Relaxed structures from a DFT study of the bcc Mo(110) / one sheet of graphene / fcc Cu(111) junction

They can include metastable forms and reference structures, such as a clean host or a free molecule. Learned potentials proposed many of the starting structures, and made any amorphous part.

The stack (C18Cu45Mo35), relaxed in r2SCAN+rVV10 under constraints:
98
Lattice="4.3385 0 0 -2.1693 11.1805 0 0 0 36" pbc="T T F"
Mo 2.169 0 6.5
Mo 0 1.597 6.5
Mo 2.169 3.194 6.5
Mo 0 4.792 6.5
Mo 2.169 6.389 6.5
Mo 0 7.986 6.5
Mo 2.169 9.583 6.5
Mo 0 0 8.738
Mo 2.169 1.597 8.738
Mo 0 3.194 8.738
Mo 2.169 4.792 8.738
Mo 0 6.389 8.738
Mo 2.169 7.986 8.738
Mo 0 9.583 8.738
Mo 2.168 0 11.01
Mo -0.002 1.589 10.99
Mo 2.169 3.179 10.972
Mo 0.002 4.787 10.956
Mo 2.172 6.393 10.956
Mo 0.001 8.001 10.972
Mo 2.17 9.592 10.989
Mo -0.006 3.172 13.197
Mo 2.165 4.783 13.156
Mo -0.004 6.396 13.156
Mo 2.164 8.006 13.197
Mo 4.335 -0.001 13.307
Mo 2.163 1.577 13.254
Mo -0.005 9.601 13.254
Mo -0.03 4.826 15.331
Mo 2.139 6.355 15.331
Mo 2.139 3.261 15.381
Mo -0.033 7.92 15.381
Mo -0.03 1.682 15.458
Mo 2.14 9.498 15.456
Mo -0.022 11.179 15.588
C 0.798 3.703 17.525
C 2.97 4.963 17.491
C 0.8 6.219 17.49
C -1.371 7.479 17.525
C 2.963 2.46 17.637
C 2.24 3.705 17.604
C 0.071 4.96 17.561
C 2.24 6.222 17.561
C 0.07 7.477 17.604
C 0.794 8.722 17.637
C 0.068 2.45 17.686
C 2.237 8.733 17.685
C 0.779 1.22 17.838
C 2.223 1.217 17.81
C -1.391 9.963 17.834
C 0.054 9.965 17.811
C 2.953 0.001 17.972
C 0.057 0.001 18.222
Cu 0.074 0.003 20.43
Cu 2.243 1.263 20.641
Cu 0.067 2.509 20.634
Cu 2.238 3.74 20.624
Cu 0.069 4.977 20.621
Cu 2.238 6.209 20.621
Cu 0.069 7.447 20.625
Cu 2.236 8.678 20.634
Cu 0.073 9.925 20.64
Cu 2.991 0 22.636
Cu 0.798 1.225 22.634
Cu -1.371 9.954 22.635
Cu 2.972 2.483 22.672
Cu 0.806 3.724 22.673
Cu 2.977 4.97 22.673
Cu 0.808 6.21 22.673
Cu -1.364 7.456 22.673
Cu 0.803 8.698 22.672
Cu 3.705 1.238 24.72
Cu 1.532 2.477 24.721
Cu -0.637 3.723 24.729
Cu 1.533 4.966 24.73
Cu -0.636 6.212 24.73
Cu 1.533 7.455 24.728
Cu -0.637 8.702 24.721
Cu 1.536 9.94 24.72
Cu -0.631 11.179 24.714
Cu 2.263 1.241 26.786
Cu 0.094 2.483 26.786
Cu 2.263 3.725 26.786
Cu 0.094 4.968 26.786
Cu 2.263 6.21 26.786
Cu 0.094 7.452 26.786
Cu 2.263 8.695 26.786
Cu 0.094 9.937 26.786
Cu -2.076 11.179 26.786
Cu 0.826 1.241 28.855
Cu 2.996 2.483 28.855
Cu 0.826 3.725 28.855
Cu 2.996 4.968 28.855
Cu 0.826 6.21 28.855
Cu -1.343 7.452 28.855
Cu 0.826 8.695 28.855
Cu -1.343 9.937 28.855
Cu 0.826 11.179 28.855

The stack (C18Cu45Mo35), relaxed in r2SCAN+rVV10 under constraints:
98
Lattice="4.3385 0 0 -2.1693 11.1805 0 0 0 36" pbc="T T F"
Mo 2.169 0 6.5
Mo 0 1.597 6.5
Mo 2.169 3.194 6.5
Mo 0 4.792 6.5
Mo 2.169 6.389 6.5
Mo 0 7.986 6.5
Mo 2.169 9.583 6.5
Mo 0 0 8.738
Mo 2.169 1.597 8.738
Mo 0 3.194 8.738
Mo 2.169 4.792 8.738
Mo 0 6.389 8.738
Mo 2.169 7.986 8.738
Mo 0 9.583 8.738
Mo 2.171 0.008 10.99
Mo 0.002 1.598 11.01
Mo 2.169 3.186 10.989
Mo -0.001 4.776 10.972
Mo 2.166 6.385 10.956
Mo -0.002 7.99 10.956
Mo 2.169 9.598 10.972
Mo 2.175 4.772 13.196
Mo 0.003 6.382 13.156
Mo 2.173 7.995 13.156
Mo 0.006 9.606 13.197
Mo 0.006 0.02 13.254
Mo 2.172 1.598 13.307
Mo 0.005 3.176 13.253
Mo 2.199 6.422 15.33
Mo 0.03 7.952 15.331
Mo 0.032 4.858 15.381
Mo 2.199 9.517 15.381
Mo 2.198 3.28 15.456
Mo 0.03 11.095 15.458
Mo 0.022 1.599 15.588
C 1.371 5.298 17.525
C -0.8 6.558 17.49
C 1.369 7.814 17.491
C -0.798 9.075 17.525
C 3.545 4.055 17.637
C -0.07 5.3 17.604
C 2.098 6.555 17.561
C -0.071 7.817 17.561
C 2.099 9.073 17.604
C 1.375 10.317 17.638
C 2.101 4.045 17.685
C -0.068 10.328 17.686
C -0.054 0.38 17.811
C 1.39 0.377 17.838
C -0.054 2.813 17.811
C 1.391 2.815 17.834
C 3.555 1.596 17.972
C 2.112 1.596 18.222
Cu 2.088 1.599 20.425
Cu 4.257 0.339 20.636
Cu -0.081 2.858 20.634
Cu 2.093 4.105 20.627
Cu -0.078 5.336 20.618
Cu 2.091 6.573 20.615
Cu -0.078 7.805 20.615
Cu 2.091 9.042 20.618
Cu -0.076 10.272 20.628
Cu 1.364 0.375 22.634
Cu 3.51 1.6 22.635
Cu 1.364 2.825 22.633
Cu 3.527 4.083 22.67
Cu 1.353 5.324 22.672
Cu -0.819 6.571 22.673
Cu 1.35 7.81 22.673
Cu -0.817 9.057 22.673
Cu 1.357 10.298 22.671
Cu 4.253 0.357 24.722
Cu 2.084 1.596 24.72
Cu -0.084 2.834 24.721
Cu 2.079 4.074 24.723
Cu -0.09 5.32 24.73
Cu 2.079 6.563 24.733
Cu -0.09 7.808 24.734
Cu 2.078 9.052 24.731
Cu -0.09 10.297 24.725
Cu 2.808 0.354 26.788
Cu 0.639 1.596 26.788
Cu 2.808 2.838 26.788
Cu 0.639 4.081 26.788
Cu 2.808 5.323 26.788
Cu 0.639 6.565 26.788
Cu 2.808 7.808 26.788
Cu 0.639 9.05 26.788
Cu -1.53 10.292 26.788
Cu 1.372 0.354 28.857
Cu 3.541 1.596 28.857
Cu 1.372 2.838 28.857
Cu 3.541 4.081 28.857
Cu 1.372 5.323 28.857
Cu -0.797 6.565 28.857
Cu 1.372 7.808 28.857
Cu -0.797 9.05 28.857
Cu 1.372 10.292 28.857

The stack (C18Cu45Mo35), relaxed in r2SCAN+rVV10 under constraints:
98
Lattice="4.3385 0 0 -2.1693 11.1805 0 0 0 36" pbc="T T F"
Mo 2.169 0 6.5
Mo 0 1.597 6.5
Mo 2.169 3.194 6.5
Mo 0 4.792 6.5
Mo 2.169 6.389 6.5
Mo 0 7.986 6.5
Mo 2.169 9.583 6.5
Mo 0 0 8.738
Mo 2.169 1.597 8.738
Mo 0 3.194 8.738
Mo 2.169 4.792 8.738
Mo 0 6.389 8.738
Mo 2.169 7.986 8.738
Mo 0 9.583 8.738
Mo 2.168 0 11.009
Mo -0.002 1.589 10.99
Mo 2.17 3.18 10.972
Mo 0.002 4.787 10.956
Mo 2.172 6.393 10.957
Mo 0.001 8.001 10.972
Mo 2.17 9.592 10.99
Mo -0.006 3.172 13.198
Mo 2.165 4.783 13.156
Mo -0.004 6.396 13.157
Mo 2.164 8.006 13.197
Mo 4.336 0 13.306
Mo 2.164 1.577 13.255
Mo -0.005 9.602 13.254
Mo -0.031 4.825 15.332
Mo 2.138 6.356 15.331
Mo 2.138 3.261 15.381
Mo -0.034 7.92 15.381
Mo -0.03 1.681 15.457
Mo 2.14 9.499 15.456
Mo -0.021 11.179 15.583
C 0.796 3.703 17.526
C 2.967 4.963 17.492
C 0.798 6.219 17.491
C -1.374 7.48 17.526
C 2.961 2.46 17.64
C 2.237 3.705 17.605
C 0.069 4.96 17.562
C 2.238 6.222 17.562
C 0.068 7.478 17.605
C 0.791 8.723 17.64
C 0.066 2.45 17.687
C 2.235 8.733 17.687
C 0.777 1.221 17.841
C 2.221 1.218 17.815
C -1.393 9.963 17.836
C 0.052 9.964 17.815
C 2.95 0.001 17.973
C 0.055 0.001 18.221
Cu 0.061 -0.001 20.427
Cu 2.23 1.259 20.633
Cu 0.067 2.505 20.628
Cu 2.237 3.736 20.618
Cu 0.066 4.974 20.613
Cu 2.235 6.206 20.612
Cu 0.067 7.443 20.616
Cu 2.236 8.674 20.625
Cu 0.059 9.92 20.631
Cu 1.48 0.002 22.623
Cu 3.674 1.229 22.629
Cu 1.505 9.956 22.626
Cu 1.501 2.486 22.665
Cu -0.67 3.728 22.667
Cu 1.497 4.973 22.665
Cu -0.672 6.212 22.664
Cu 1.499 7.458 22.666
Cu -0.668 8.699 22.663
Cu 2.935 0.003 24.704
Cu 0.769 1.242 24.712
Cu 2.943 2.481 24.714
Cu 0.772 3.727 24.722
Cu 2.941 4.971 24.722
Cu 0.771 6.216 24.721
Cu -1.397 7.459 24.721
Cu 0.773 8.706 24.713
Cu -1.401 9.944 24.711
Cu 0.043 0.003 26.778
Cu 2.212 1.245 26.778
Cu 0.043 2.487 26.778
Cu 2.212 3.729 26.778
Cu 0.043 4.972 26.778
Cu 2.212 6.214 26.778
Cu 0.043 7.456 26.778
Cu 2.212 8.699 26.778
Cu 0.043 9.941 26.778
Cu 1.479 0.003 28.847
Cu 3.649 1.245 28.847
Cu 1.479 2.487 28.847
Cu -0.69 3.729 28.847
Cu 1.479 4.972 28.847
Cu -0.69 6.214 28.847
Cu 1.479 7.456 28.847
Cu -0.69 8.699 28.847
Cu 1.479 9.941 28.847

The stack (C18Cu45Mo35), relaxed in r2SCAN+rVV10 under constraints:
98
Lattice="4.3385 0 0 -2.1693 11.1805 0 0 0 36" pbc="T T F"
Mo 2.169 0 6.5
Mo 0 1.597 6.5
Mo 2.169 3.194 6.5
Mo 0 4.792 6.5
Mo 2.169 6.389 6.5
Mo 0 7.986 6.5
Mo 2.169 9.583 6.5
Mo 0 0 8.738
Mo 2.169 1.597 8.738
Mo 0 3.194 8.738
Mo 2.169 4.792 8.738
Mo 0 6.389 8.738
Mo 2.169 7.986 8.738
Mo 0 9.583 8.738
Mo 2.169 0.008 10.989
Mo -0.002 1.597 11.009
Mo 2.167 3.186 10.99
Mo 0 4.777 10.972
Mo 2.171 6.385 10.956
Mo 0.003 7.99 10.957
Mo 2.17 9.598 10.972
Mo 2.163 4.77 13.197
Mo -0.004 6.38 13.156
Mo 2.166 7.994 13.157
Mo -0.006 9.603 13.197
Mo 4.334 0.019 13.254
Mo 2.166 1.597 13.306
Mo -0.006 3.174 13.254
Mo 2.139 6.423 15.331
Mo -0.031 7.954 15.331
Mo -0.03 4.859 15.381
Mo 2.137 9.518 15.381
Mo 2.139 3.28 15.457
Mo -0.029 11.096 15.456
Mo -0.021 1.597 15.583
C 2.966 5.301 17.526
C 0.799 6.562 17.492
C -1.371 7.818 17.491
C 0.796 9.078 17.526
C 0.791 4.059 17.64
C 0.069 5.304 17.605
C 2.239 6.559 17.562
C 0.069 7.82 17.562
C 2.238 9.076 17.605
C -1.378 10.321 17.639
C 2.235 4.048 17.687
C 0.066 10.331 17.687
C 0.052 0.382 17.815
C 2.946 0.381 17.836
C 0.052 2.817 17.815
C 2.946 2.819 17.84
C 0.782 1.599 17.972
C 2.224 1.599 18.222
Cu 2.237 1.595 20.422
Cu 0.066 0.335 20.624
Cu 0.067 2.856 20.624
Cu 2.242 4.102 20.619
Cu 0.073 5.333 20.609
Cu 2.241 6.57 20.605
Cu 0.071 7.802 20.604
Cu 2.243 9.039 20.608
Cu 0.073 10.269 20.618
Cu 1.512 0.372 22.624
Cu 3.657 1.597 22.62
Cu 1.511 2.824 22.625
Cu -0.663 4.081 22.661
Cu 1.502 5.322 22.663
Cu -0.669 6.568 22.662
Cu 1.5 7.807 22.662
Cu -0.667 9.053 22.663
Cu 1.506 10.294 22.66
Cu 0.065 0.353 24.71
Cu 2.235 1.591 24.71
Cu 0.065 2.83 24.709
Cu 2.229 4.071 24.715
Cu 0.061 5.316 24.721
Cu 2.23 6.56 24.724
Cu 0.061 7.804 24.724
Cu 2.23 9.048 24.721
Cu 0.061 10.293 24.715
Cu 2.959 0.349 26.778
Cu 0.79 1.592 26.778
Cu 2.959 2.834 26.778
Cu 0.79 4.076 26.778
Cu 2.959 5.319 26.778
Cu 0.79 6.561 26.778
Cu -1.379 7.803 26.778
Cu 0.79 9.045 26.778
Cu -1.379 10.288 26.778
Cu 1.523 0.349 28.847
Cu 3.692 1.592 28.847
Cu 1.523 2.834 28.847
Cu -0.646 4.076 28.847
Cu 1.523 5.319 28.847
Cu -0.646 6.561 28.847
Cu 1.523 7.803 28.847
Cu -0.646 9.045 28.847
Cu 1.523 10.288 28.847

The stack (C18Cu45Mo34), relaxed in r2SCAN+rVV10 under constraints:
97
Lattice="4.3385 0 0 -2.1693 11.1805 0 0 0 36" pbc="T T F"
Mo 2.169 0 6.5
Mo 0 1.597 6.5
Mo 2.169 3.194 6.5
Mo 0 4.792 6.5
Mo 2.169 6.389 6.5
Mo 0 7.986 6.5
Mo 2.169 9.583 6.5
Mo 0 0 8.738
Mo 2.169 1.597 8.738
Mo 0 3.194 8.738
Mo 2.169 4.792 8.738
Mo 0 6.389 8.738
Mo 2.169 7.986 8.738
Mo 0 9.583 8.738
Mo 0 7.982 10.948
Mo 2.169 9.587 10.949
Mo 2.168 0.023 10.972
Mo 0.002 1.607 10.985
Mo 2.17 3.195 11.024
Mo 0 4.781 10.986
Mo 2.168 6.365 10.972
Mo 2.164 7.971 13.148
Mo -0.005 9.597 13.15
Mo 4.331 0.016 13.188
Mo -0.008 6.373 13.188
Mo 2.165 1.606 13.25
Mo -0.013 3.194 13.313
Mo 2.168 4.783 13.252
Mo 2.147 6.435 15.342
Mo -0.024 8.038 15.318
Mo 2.144 9.53 15.317
Mo -0.024 11.133 15.342
Mo -0.045 1.457 15.457
Mo -0.039 4.932 15.455
C -1.33 8.156 17.502
C 0.84 9.412 17.502
C 3.001 0.733 17.609
C 0.108 3.193 17.619
C 3.001 5.654 17.608
C 0.839 6.906 17.556
C 2.278 6.901 17.601
C 0.11 8.156 17.565
C 2.28 9.412 17.566
C -1.331 10.661 17.558
C 0.109 10.667 17.602
C 0.11 0.732 17.658
C 0.837 1.964 17.682
C 2.278 1.972 17.713
C 2.99 3.193 17.713
C 0.837 4.422 17.683
C 2.277 4.415 17.712
C 0.111 5.654 17.655
Cu 0.155 0.701 20.74
Cu 2.324 1.945 20.73
Cu 2.324 4.431 20.731
Cu 0.155 5.675 20.741
Cu 2.322 6.919 20.732
Cu 0.152 8.158 20.73
Cu 2.322 9.399 20.729
Cu 0.153 10.638 20.731
Cu 0.157 3.188 20.763
Cu 3.056 0.699 22.784
Cu 0.888 1.939 22.792
Cu 3.053 3.184 22.79
Cu 0.888 4.429 22.792
Cu 3.056 5.668 22.784
Cu 0.889 6.913 22.787
Cu -1.28 8.153 22.785
Cu 0.889 9.395 22.785
Cu -1.281 10.635 22.786
Cu 1.616 0.697 24.85
Cu 3.784 1.94 24.85
Cu -0.553 6.909 24.848
Cu 1.617 8.152 24.849
Cu -0.552 9.394 24.849
Cu 1.616 10.636 24.848
Cu 1.615 3.183 24.852
Cu -0.554 4.425 24.85
Cu 1.616 5.668 24.85
Cu 0.175 0.697 26.912
Cu 2.345 1.94 26.912
Cu 0.175 3.182 26.912
Cu 2.345 4.424 26.912
Cu 0.175 5.667 26.912
Cu 2.345 6.909 26.912
Cu 0.175 8.151 26.912
Cu 2.345 9.393 26.912
Cu 0.175 10.636 26.912
Cu 3.077 0.697 28.981
Cu 0.908 1.94 28.981
Cu 3.077 3.182 28.981
Cu 0.908 4.424 28.981
Cu 3.077 5.667 28.981
Cu 0.908 6.909 28.981
Cu -1.261 8.151 28.981
Cu 0.908 9.393 28.981
Cu -1.261 10.636 28.981

The stack (C18Cu44Mo35), relaxed in r2SCAN+rVV10 under constraints:
97
Lattice="4.3385 0 0 -2.1693 11.1805 0 0 0 36" pbc="T T F"
Mo 2.169 0 6.5
Mo 0 1.597 6.5
Mo 2.169 3.194 6.5
Mo 0 4.792 6.5
Mo 2.169 6.389 6.5
Mo 0 7.986 6.5
Mo 2.169 9.583 6.5
Mo 0 0 8.738
Mo 2.169 1.597 8.738
Mo 0 3.194 8.738
Mo 2.169 4.792 8.738
Mo 0 6.389 8.738
Mo 2.169 7.986 8.738
Mo 0 9.583 8.738
Mo 0.002 1.593 10.954
Mo 2.172 3.199 10.957
Mo 0.001 4.808 10.974
Mo 2.169 6.397 10.992
Mo -0.002 7.985 11.013
Mo 2.167 9.574 10.989
Mo 0 11.164 10.971
Mo 2.165 1.59 13.15
Mo -0.003 3.204 13.157
Mo 2.164 4.813 13.2
Mo 2.163 11.158 13.191
Mo -0.005 6.406 13.261
Mo 2.165 7.981 13.318
Mo -0.007 9.562 13.251
Mo -0.029 1.628 15.322
Mo 2.14 3.158 15.327
Mo 2.14 0.062 15.371
Mo -0.033 4.725 15.387
Mo 2.14 6.299 15.465
Mo 2.138 9.668 15.454
Mo -0.027 7.982 15.61
C 0.802 0.493 17.504
C 2.971 1.754 17.472
C 0.801 3.01 17.478
C 2.968 4.27 17.521
C 2.243 0.496 17.593
C 0.073 1.751 17.551
C 2.242 3.013 17.555
C 0.071 4.268 17.617
C 0.799 10.43 17.615
C 0.795 5.513 17.653
C 2.239 5.52 17.723
C 2.242 10.421 17.67
C 0.056 6.76 17.802
C -1.385 9.188 17.811
C 0.06 9.191 17.821
C 2.953 6.752 17.86
C 0.788 7.971 17.983
C 2.23 7.974 18.241
Cu 2.255 8.022 20.346
Cu 2.265 3.065 20.446
Cu 0.099 4.305 20.444
Cu 2.269 5.536 20.434
Cu 2.261 0.589 20.46
Cu 0.094 1.824 20.454
Cu 0.089 9.284 20.469
Cu 2.257 10.531 20.475
Cu 0.841 5.573 22.428
Cu -1.306 6.798 22.387
Cu 0.851 8.003 22.421
Cu 0.823 0.573 22.495
Cu 2.995 1.821 22.492
Cu 0.83 3.073 22.485
Cu 3.008 4.327 22.463
Cu -1.342 9.24 22.458
Cu 0.821 10.496 22.491
Cu 3.724 0.568 24.536
Cu 1.556 1.818 24.536
Cu 3.729 3.065 24.529
Cu 1.567 4.308 24.525
Cu -0.595 5.551 24.509
Cu 1.578 6.783 24.509
Cu -0.595 8.02 24.512
Cu 1.566 9.26 24.531
Cu -0.612 10.504 24.534
Cu 2.293 0.575 26.586
Cu 0.124 1.817 26.586
Cu 2.293 3.06 26.586
Cu 0.124 4.302 26.586
Cu 2.293 5.544 26.586
Cu 0.124 6.786 26.586
Cu 2.293 8.029 26.586
Cu 0.124 9.271 26.586
Cu 2.293 10.513 26.586
Cu 0.856 0.575 28.655
Cu 3.026 1.817 28.655
Cu 0.856 3.06 28.655
Cu 3.026 4.302 28.655
Cu 0.856 5.544 28.655
Cu -1.313 6.786 28.655
Cu 0.856 8.029 28.655
Cu -1.313 9.271 28.655
Cu 0.856 10.513 28.655

One of the parted halves (Mo35), relaxed in r2SCAN+rVV10 with the first 14 atoms held:
35
Lattice="4.3385 0 0 -2.1693 11.1805 0 0 0 36" pbc="T T F"
Mo 2.169 0 6.5
Mo 0 1.597 6.5
Mo 2.169 3.194 6.5
Mo 0 4.792 6.5
Mo 2.169 6.389 6.5
Mo 0 7.986 6.5
Mo 2.169 9.583 6.5
Mo 0 0 8.738
Mo 2.169 1.597 8.738
Mo 0 3.194 8.738
Mo 2.169 4.792 8.738
Mo 0 6.389 8.738
Mo 2.169 7.986 8.738
Mo 0 9.583 8.738
Mo 2.169 0 10.978
Mo 0 1.598 10.978
Mo 2.169 3.195 10.978
Mo 0 4.792 10.978
Mo 2.169 6.389 10.978
Mo 0 7.986 10.978
Mo 2.169 9.584 10.978
Mo 0 0 13.223
Mo 2.169 1.597 13.223
Mo 0 3.195 13.224
Mo 2.169 4.792 13.224
Mo 0 6.389 13.224
Mo 2.169 7.986 13.224
Mo 0 9.583 13.224
Mo 2.169 0 15.371
Mo 0 1.597 15.37
Mo 2.169 3.193 15.37
Mo 0 4.791 15.371
Mo 2.17 6.39 15.37
Mo 0 7.987 15.37
Mo 2.169 9.584 15.371

One of the parted halves (C18Cu45), relaxed in r2SCAN+rVV10 with the first 18 atoms held:
63
Lattice="4.3385 0 0 -2.1693 11.1805 0 0 0 36" pbc="T T F"
Cu 0.043 0.003 26.778
Cu 2.212 1.245 26.778
Cu 0.043 2.487 26.778
Cu 2.212 3.729 26.778
Cu 0.043 4.972 26.778
Cu 2.212 6.214 26.778
Cu 0.043 7.456 26.778
Cu 2.212 8.699 26.778
Cu 0.043 9.941 26.778
Cu 1.479 0.003 28.847
Cu 3.649 1.245 28.847
Cu 1.479 2.487 28.847
Cu -0.69 3.729 28.847
Cu 1.479 4.972 28.847
Cu -0.69 6.214 28.847
Cu 1.479 7.456 28.847
Cu -0.69 8.699 28.847
Cu 1.479 9.941 28.847
C 2.128 1.097 17.282
C 3.573 1.097 17.281
C -0.041 2.339 17.282
C 1.403 2.339 17.281
C 2.128 3.581 17.282
C 3.573 3.581 17.281
C -0.041 4.824 17.282
C 1.403 4.824 17.281
C -0.766 6.066 17.281
C 2.128 6.066 17.282
C -0.042 7.308 17.282
C 1.403 7.308 17.281
C -0.766 8.55 17.281
C 2.128 8.551 17.282
C -0.042 9.793 17.282
C 1.403 9.793 17.281
C -0.766 11.035 17.281
C 2.128 11.035 17.282
Cu 2.227 1.22 20.603
Cu 0.058 2.462 20.603
Cu 2.227 3.705 20.603
Cu 0.058 4.947 20.603
Cu 2.227 6.189 20.603
Cu 0.058 7.431 20.603
Cu 2.227 8.674 20.603
Cu 0.058 9.916 20.603
Cu -2.111 11.158 20.604
Cu 3.664 1.23 22.654
Cu 1.495 2.472 22.654
Cu -0.675 3.715 22.654
Cu 1.495 4.957 22.654
Cu -0.675 6.199 22.654
Cu 1.495 7.442 22.654
Cu -0.675 8.684 22.654
Cu 1.495 9.926 22.654
Cu -0.675 11.168 22.654
Cu 0.769 1.237 24.716
Cu 2.939 2.48 24.716
Cu 0.769 3.722 24.716
Cu 2.939 4.964 24.716
Cu 0.769 6.206 24.716
Cu -1.4 7.449 24.716
Cu 0.769 8.691 24.716
Cu -1.4 9.933 24.716
Cu 0.769 11.176 24.716

One of the parted halves (C18Mo35), relaxed in r2SCAN+rVV10 with the first 14 atoms held:
53
Lattice="4.3385 0 0 -2.1693 11.1805 0 0 0 36" pbc="T T F"
Mo 2.169 0 6.5
Mo 0 1.597 6.5
Mo 2.169 3.194 6.5
Mo 0 4.792 6.5
Mo 2.169 6.389 6.5
Mo 0 7.986 6.5
Mo 2.169 9.583 6.5
Mo 0 0 8.738
Mo 2.169 1.597 8.738
Mo 0 3.194 8.738
Mo 2.169 4.792 8.738
Mo 0 6.389 8.738
Mo 2.169 7.986 8.738
Mo 0 9.583 8.738
Mo -0.005 1.593 10.966
Mo 2.164 3.197 10.964
Mo -0.002 4.798 10.973
Mo 2.175 6.395 10.987
Mo 0.01 7.986 10.993
Mo 2.176 9.578 10.99
Mo -0.001 11.175 10.977
Mo 2.145 1.59 13.181
Mo -0.025 3.199 13.177
Mo 2.154 4.803 13.206
Mo 0.012 6.4 13.244
Mo 0.018 9.576 13.25
Mo 2.159 11.169 13.215
Mo 2.202 7.988 13.255
Mo 2.118 0.058 15.411
Mo -0.085 1.625 15.367
Mo 2.08 3.18 15.362
Mo -0.065 4.74 15.398
Mo 2.186 6.347 15.446
Mo 0.096 7.982 15.467
Mo 2.21 9.618 15.454
C 2.773 1.81 17.534
C 0.605 3.063 17.528
C 0.59 0.561 17.585
C 2.032 0.56 17.643
C -0.124 1.81 17.6
C 2.046 3.063 17.595
C -0.134 4.314 17.631
C 2.763 4.313 17.568
C 0.57 5.556 17.656
C 2.013 5.56 17.676
C -0.183 6.798 17.724
C -0.187 9.26 17.737
C 0.564 10.501 17.682
C 2.007 10.496 17.688
C 2.713 6.794 17.752
C 0.532 8.029 17.796
C 1.973 8.029 17.763
C -1.629 9.264 17.768

One of the parted halves (Cu45), relaxed in r2SCAN+rVV10 with the first 18 atoms held:
45
Lattice="4.3385 0 0 -2.1693 11.1805 0 0 0 36" pbc="T T F"
Cu 0.043 0.003 26.778
Cu 2.212 1.245 26.778
Cu 0.043 2.487 26.778
Cu 2.212 3.729 26.778
Cu 0.043 4.972 26.778
Cu 2.212 6.214 26.778
Cu 0.043 7.456 26.778
Cu 2.212 8.699 26.778
Cu 0.043 9.941 26.778
Cu 1.479 0.003 28.847
Cu 3.649 1.245 28.847
Cu 1.479 2.487 28.847
Cu -0.69 3.729 28.847
Cu 1.479 4.972 28.847
Cu -0.69 6.214 28.847
Cu 1.479 7.456 28.847
Cu -0.69 8.699 28.847
Cu 1.479 9.941 28.847
Cu 2.234 1.236 20.602
Cu 0.066 2.479 20.602
Cu 2.236 3.721 20.602
Cu 0.066 4.963 20.601
Cu 2.235 6.205 20.603
Cu 0.065 7.448 20.601
Cu 2.234 8.69 20.602
Cu 0.064 9.932 20.601
Cu -2.105 11.175 20.601
Cu 1.5 0 22.653
Cu 3.669 1.243 22.653
Cu 1.5 2.485 22.653
Cu -0.669 3.728 22.653
Cu 1.5 4.969 22.653
Cu -0.669 6.211 22.653
Cu 1.499 7.454 22.653
Cu -0.67 8.696 22.653
Cu 1.499 9.939 22.652
Cu 2.94 0.001 24.716
Cu 0.772 1.244 24.716
Cu 2.941 2.486 24.716
Cu 0.772 3.728 24.716
Cu 2.941 4.97 24.716
Cu 0.771 6.213 24.716
Cu -1.398 7.455 24.716
Cu 0.771 8.697 24.716
Cu -1.398 9.939 24.716
